Relaxed crystal structures

Ba3Al3N5 (P-1), relaxed in HSE06:
{"group": "P-1", "cell": {"a": 5.866, "b": 7.54, "c": 8.768, "alpha": 108.82, "beta": 100.86, "gamma": 96.66}, "sites": [["Ba", "2i", 0.1621, 0.1597, 0.2164], ["Ba", "2i", 0.1664, 0.3568, 0.8812], ["Ba", "2i", 0.3116, 0.9282, 0.6112], ["Al", "2i", 0.1973, 0.4694, 0.58], ["Al", "2i", 0.401, 0.6085, 0.2933], ["Al", "2i", 0.4159, 0.8196, 0.9772], ["N", "2i", 0.131, 0.548, 0.3899], ["N", "2i", 0.28, 0.0159, 0.9216], ["N", "2i", 0.3116, 0.7184, 0.1307], ["N", "2i", 0.3199, 0.2424, 0.5436], ["N", "2i", 0.4368, 0.6112, 0.781]]}
